Relaxed structures from a DFT study of gaseous MoPhF5; name: pentafluoro(phenyl)molybdenum

They can include metastable forms and fragments. An ion may have rearranged or come apart. Learned potentials proposed many of the starting structures.

The neutral form of MoPhF5 (6 C, 5 F, 5 H and 1 Mo atoms, singlet), relaxed in ωB97X-D3(BJ):
17
pbc="F F F"
Mo -1.144 1.936 0.512
C 1.071 -0.095 0.707
C 1.85 -1.172 0.276
C 1.347 -2.07 -0.664
C 0.062 -1.893 -1.187
C -0.718 -0.813 -0.779
C -0.207 0.091 0.161
H 1.468 0.588 1.461
H 2.85 -1.314 0.695
H 1.955 -2.919 -0.989
H -0.338 -2.602 -1.917
H -1.719 -0.672 -1.191
F 0.077 3.304 0.515
F -2.412 2.834 1.494
F -0.455 1.559 2.177
F -2.649 0.988 0.023
F -1.039 2.247 -1.292

The cation of MoPhF5 (6 C, 5 F, 5 H and 1 Mo atoms, charge +1, doublet), relaxed in ωB97X-D3(BJ):
17
pbc="F F F"
Mo -0.466 1.261 2.664
C 1.27 0.209 -0.698
C 1.515 -0.843 -1.586
C 0.456 -1.597 -2.099
C -0.864 -1.313 -1.74
C -1.147 -0.268 -0.854
C -0.055 0.429 -0.38
H 2.072 0.827 -0.29
H 2.544 -1.065 -1.879
H 0.663 -2.413 -2.795
H -1.687 -1.9 -2.154
H -2.169 -0.008 -0.569
F 1.194 0.634 2.513
F -0.38 3.045 2.623
F -0.635 1.044 4.437
F -1.985 0.44 2.266
F -0.328 1.518 0.539

The anion of MoPhF5 (6 C, 5 F, 5 H and 1 Mo atoms, charge -1, doublet), relaxed in ωB97X-D3(BJ):
17
pbc="F F F"
Mo -0.747 1.483 1.69
C 1.242 -0.387 0.155
C 1.685 -1.27 -0.836
C 0.821 -1.665 -1.861
C -0.487 -1.17 -1.882
C -0.919 -0.288 -0.886
C -0.067 0.124 0.153
H 1.929 -0.085 0.952
H 2.712 -1.653 -0.809
H 1.164 -2.355 -2.64
H -1.173 -1.473 -2.681
H -1.945 0.094 -0.914
F -1.317 0.052 2.703
F -1.25 2.947 2.861
F -2.477 1.524 0.897
F -0.105 2.776 0.525
F 0.935 1.346 2.573

The neutral form of MoPhF4 (6 C, 4 F, 5 H and 1 Mo atoms, doublet), relaxed in ωB97X-D3(BJ):
16
pbc="F F F"
Mo 0.191 0.266 2.41
C -0.135 -1.24 -0.165
C -0.244 -1.386 -1.546
C -0.19 -0.261 -2.374
C -0.024 1.014 -1.828
C 0.09 1.172 -0.448
C 0.034 0.043 0.396
H -0.18 -2.117 0.485
H -0.373 -2.381 -1.98
H -0.278 -0.38 -3.458
H 0.018 1.89 -2.48
H 0.223 2.167 -0.019
F -1.432 0.575 3.153
F -0.057 -1.583 2.679
F 1.913 0.098 2.945
F 0.444 2.124 2.23

The cation of MoPhF4 (6 C, 4 F, 5 H and 1 Mo atoms, charge +1, triplet), relaxed in ωB97X-D3(BJ):
16
pbc="F F F"
Mo -1.443 0.837 1.315
C 0.742 -1.637 -0.137
C 0.264 -1.28 -1.4
C 0.021 0.062 -1.755
C 0.255 1.067 -0.832
C 0.679 0.743 0.504
C 0.982 -0.626 0.786
H 0.958 -2.675 0.129
H 0.088 -2.068 -2.138
H -0.331 0.307 -2.759
H 0.106 2.118 -1.095
H 1.145 1.511 1.138
F -2.289 -0.485 0.387
F -0.93 0.461 3.017
F 1.483 -0.917 1.968
F -1.731 2.581 0.874

The anion of MoPhF4 (6 C, 4 F, 5 H and 1 Mo atoms, charge -1, triplet), relaxed in ωB97X-D3(BJ):
16
pbc="F F F"
Mo 0.199 0.293 2.49
C -0.114 -1.225 -0.139
C -0.223 -1.39 -1.523
C -0.186 -0.279 -2.372
C -0.043 0.997 -1.819
C 0.066 1.159 -0.434
C 0.034 0.052 0.433
H -0.146 -2.1 0.518
H -0.338 -2.396 -1.943
H -0.269 -0.408 -3.456
H -0.014 1.876 -2.473
H 0.18 2.162 -0.011
F -1.664 0.621 2.831
F -0.077 -1.573 2.886
F 2.097 0.017 2.603
F 0.498 2.195 2.408
